Relaxed structures: Fm-3m KI(100) on R-3c GaBO3(10-14)

4 cells of KI(100) on 3 of GaBO3(10-14), with [001] along [20-2-1]; the film is strained by +0.9% and −2.2% in the plane and +0.4% along its normal. The learned potential PET-MAD placed the film on the substrate, for up to three pairs of terminations. DFT then relaxed up to 6 Å on each side of the interface, with the rest of the substrate held and the rest of the film rigid, and the same atoms of each slab alone.

The interface (42 B, 42 Ga, 24 I, 24 K and 126 O atoms), relaxed in r2SCAN+rVV10:
258
Lattice="0 7.0777 0 -13.7152 0 0 0 0 51.2" pbc="T T F"
O -10.634 0.803 6.731
O -6.062 0.803 6.731
O -1.491 0.803 6.731
O -12.227 4.344 6.731
O -7.655 4.344 6.731
O -3.084 4.344 6.731
O -12.753 1.718 7.398
B -11.355 1.702 7.424
O -8.181 1.718 7.398
B -6.783 1.702 7.424
O -3.609 1.718 7.398
B -2.212 1.702 7.424
B -11.504 5.242 7.423
B -6.932 5.242 7.423
B -2.36 5.242 7.423
O -10.106 5.258 7.396
O -5.535 5.258 7.396
O -0.963 5.258 7.396
Ga -13.633 3.519 7.635
Ga -9.062 3.519 7.635
Ga -4.49 3.519 7.635
Ga -9.227 7.059 7.636
Ga -4.655 7.059 7.636
Ga -0.083 7.059 7.636
O -10.7 2.639 8.267
O -6.129 2.639 8.267
O -1.557 2.639 8.267
O -12.158 6.179 8.267
O -7.586 6.179 8.267
O -3.014 6.179 8.267
O -9.847 0.252 9.44
O -5.275 0.252 9.44
O -0.703 0.252 9.44
O -13.012 3.792 9.439
O -8.44 3.792 9.439
O -3.868 3.792 9.439
O -10.514 4.701 10.15
O -5.942 4.701 10.15
O -1.371 4.701 10.15
Ga -11.454 6.457 10.15
Ga -6.883 6.457 10.15
Ga -2.311 6.457 10.15
O -12.346 1.162 10.15
B -9.147 1.159 10.201
O -7.774 1.162 10.15
B -4.576 1.159 10.201
O -3.203 1.162 10.15
B -0.004 1.159 10.201
Ga -11.407 2.919 10.151
Ga -6.835 2.919 10.151
Ga -2.263 2.919 10.151
B -13.713 4.697 10.199
B -9.141 4.697 10.199
B -4.57 4.697 10.199
O -9.835 2.055 10.977
O -5.264 2.055 10.977
O -0.692 2.055 10.977
O -13.026 5.594 10.976
O -8.455 5.594 10.976
O -3.883 5.594 10.976
O -12.118 3.223 12.02
O -7.546 3.223 12.02
O -2.975 3.223 12.02
O -10.74 6.762 12.02
O -6.169 6.762 12.02
O -1.597 6.762 12.02
O -12.807 0.574 12.814
B -11.429 0.574 12.814
O -8.235 0.574 12.814
B -6.858 0.574 12.814
O -3.664 0.574 12.814
B -2.286 0.574 12.814
Ga -9.143 2.343 12.814
Ga -4.572 2.343 12.814
Ga 0 2.343 12.814
B -11.429 4.113 12.814
O -10.052 4.113 12.814
B -6.858 4.113 12.814
O -5.48 4.113 12.814
B -2.286 4.113 12.814
O -0.908 4.113 12.814
Ga -9.143 5.882 12.814
Ga -4.572 5.882 12.814
Ga 0 5.882 12.814
O -10.74 1.464 13.609
O -6.169 1.464 13.609
O -1.597 1.464 13.609
O -12.118 5.003 13.609
O -7.546 5.003 13.609
O -2.975 5.003 13.609
O -13.026 2.637 14.657
O -8.455 2.637 14.657
O -3.883 2.637 14.657
O -9.832 6.176 14.657
O -5.261 6.176 14.657
O -0.689 6.176 14.657
Ga -11.429 1.757 15.452
Ga -6.858 1.757 15.452
Ga -2.286 1.757 15.452
O -10.521 3.527 15.452
B -9.143 3.527 15.452
O -5.949 3.527 15.452
B -4.572 3.527 15.452
O -1.378 3.527 15.452
B 0 3.527 15.452
Ga -11.429 5.296 15.452
Ga -6.858 5.296 15.452
Ga -2.286 5.296 15.452
O -12.337 7.066 15.452
B -9.143 7.066 15.452
O -7.766 7.066 15.452
B -4.572 7.066 15.452
O -3.194 7.066 15.452
B 0 7.066 15.452
O -9.832 0.878 16.246
O -5.261 0.878 16.246
O -0.689 0.878 16.246
O -13.026 4.417 16.246
O -8.455 4.417 16.246
O -3.883 4.417 16.246
O -12.118 2.051 17.294
O -7.546 2.051 17.294
O -2.975 2.051 17.294
O -10.74 5.59 17.294
O -6.169 5.59 17.294
O -1.597 5.59 17.294
Ga -9.143 1.172 18.089
Ga -4.572 1.172 18.089
Ga 0 1.172 18.089
B -11.429 2.941 18.089
O -10.052 2.941 18.089
B -6.858 2.941 18.089
O -5.48 2.941 18.089
B -2.286 2.941 18.089
O -0.908 2.941 18.089
Ga -9.143 4.71 18.089
Ga -4.572 4.71 18.089
Ga 0 4.71 18.089
O -12.807 6.48 18.089
B -11.429 6.48 18.089
O -8.235 6.48 18.089
B -6.858 6.48 18.089
O -3.664 6.48 18.089
B -2.286 6.48 18.089
O -10.74 0.292 18.884
O -6.169 0.292 18.884
O -1.597 0.292 18.884
O -12.118 3.831 18.884
O -7.546 3.831 18.884
O -2.975 3.831 18.884
O -13.025 1.464 19.923
O -8.452 1.452 19.916
O -3.888 1.472 19.932
O -9.835 5.003 19.922
O -5.258 5.009 19.931
O -0.693 4.991 19.916
Ga -11.446 0.591 20.74
O -10.514 2.352 20.725
B -9.141 2.355 20.682
B -4.577 2.37 20.712
B 0.001 2.355 20.708
Ga -11.414 4.13 20.74
O -12.347 5.89 20.725
B -9.147 5.895 20.708
B -4.569 5.907 20.71
B -0.004 5.894 20.681
Ga -6.877 0.595 20.755
Ga -2.317 0.611 20.75
O -5.951 2.365 20.753
O -1.374 2.353 20.753
Ga -6.829 4.15 20.751
Ga -2.268 4.134 20.755
O -7.771 5.892 20.752
O -3.195 5.903 20.752
O -8.441 3.272 21.433
O -0.704 6.811 21.433
O -13.016 3.257 21.475
O -3.885 3.279 21.474
O -9.845 6.795 21.475
O -5.26 6.817 21.471
O -12.161 0.858 22.607
O -7.587 0.881 22.603
O -10.699 4.396 22.607
O -1.559 4.419 22.604
O -3.006 0.912 22.651
O -6.139 4.451 22.651
Ga -9.063 3.524 23.219
Ga -0.081 7.062 23.219
Ga -9.229 0.003 23.302
Ga -4.621 0.012 23.289
Ga -13.631 3.54 23.3
Ga -4.526 3.551 23.293
B -11.494 1.794 23.436
O -10.102 1.792 23.417
B -6.938 1.821 23.439
O -12.758 5.328 23.417
B -11.366 5.332 23.436
B -2.209 5.359 23.439
O -5.536 1.814 23.5
B -2.352 1.844 23.5
O -0.95 1.808 23.528
O -8.194 5.348 23.53
B -6.792 5.383 23.5
O -3.611 5.352 23.499
O -7.665 2.718 24.12
O -1.479 6.254 24.12
O -12.201 2.678 24.157
O -3.057 2.789 24.153
O -10.66 6.217 24.156
O -6.089 6.329 24.154
K -6.277 0.671 26.777
I -9.632 1.045 26.84
I -6.187 4.192 26.85
K -2.837 4.219 26.777
I -13.197 4.593 26.848
I -2.926 0.663 26.864
K -13.132 1.102 26.862
K -9.699 4.634 26.86
I -6.284 0.849 30.326
K -2.862 0.854 30.343
I -13.127 0.971 30.322
K -6.257 4.39 30.339
I -2.836 4.39 30.326
I -9.706 4.507 30.32
K -9.692 0.97 30.353
K -13.143 4.511 30.356
K -13.131 0.914 33.842
I -9.703 0.914 33.842
K -6.274 0.914 33.842
I -2.845 0.914 33.842
I -13.131 4.452 33.842
K -9.703 4.452 33.842
I -6.274 4.452 33.842
K -2.845 4.452 33.842
I -13.131 0.914 37.362
K -9.703 0.914 37.362
I -6.274 0.914 37.362
K -2.845 0.914 37.362
K -13.131 4.452 37.362
I -9.703 4.452 37.362
K -6.274 4.452 37.362
I -2.845 4.452 37.362
K -13.124 0.92 40.88
I -9.695 0.92 40.853
K -6.267 0.92 40.88
I -2.838 0.92 40.853
I -13.124 4.459 40.853
K -9.696 4.459 40.88
I -6.267 4.459 40.853
K -2.838 4.459 40.88
K -9.7 0.919 44.331
K -2.842 0.919 44.331
K -13.129 4.458 44.331
K -6.271 4.458 44.331
I -13.129 0.922 44.394
I -6.272 0.922 44.394
I -9.701 4.461 44.394
I -2.843 4.461 44.394

The strained slab of Fm-3m KI(100) alone (24 I and 24 K atoms), relaxed in r2SCAN+rVV10:
48
Lattice="0 7.0777 0 -13.7152 0 0 0 0 30.72" pbc="T T F"
K -13.127 0.964 6.633
I -9.698 0.967 6.569
K -6.269 0.964 6.633
I -2.841 0.967 6.569
I -13.127 4.506 6.569
K -9.698 4.503 6.633
I -6.27 4.506 6.569
K -2.84 4.503 6.633
I -13.128 0.962 10.109
K -9.698 0.96 10.083
I -6.27 0.962 10.109
K -2.841 0.96 10.083
K -13.127 4.498 10.083
I -9.699 4.501 10.109
K -6.27 4.498 10.083
I -2.842 4.501 10.109
K -13.129 0.957 13.599
I -9.7 0.957 13.599
K -6.271 0.957 13.599
I -2.843 0.957 13.599
I -13.129 4.496 13.599
K -9.7 4.496 13.599
I -6.271 4.496 13.599
K -2.843 4.496 13.599
I -13.129 0.957 17.119
K -9.7 0.957 17.119
I -6.271 0.957 17.119
K -2.843 0.957 17.119
K -13.129 4.496 17.119
I -9.7 4.496 17.119
K -6.271 4.496 17.119
I -2.843 4.496 17.119
K -13.122 0.964 20.637
I -9.693 0.964 20.611
K -6.265 0.964 20.637
I -2.836 0.964 20.611
I -13.122 4.503 20.611
K -9.694 4.503 20.637
I -6.264 4.503 20.611
K -2.836 4.503 20.637
K -9.698 0.963 24.088
K -2.84 0.963 24.088
K -13.126 4.502 24.088
K -6.269 4.502 24.088
I -13.127 0.966 24.151
I -6.27 0.966 24.151
I -9.698 4.505 24.151
I -2.841 4.505 24.151
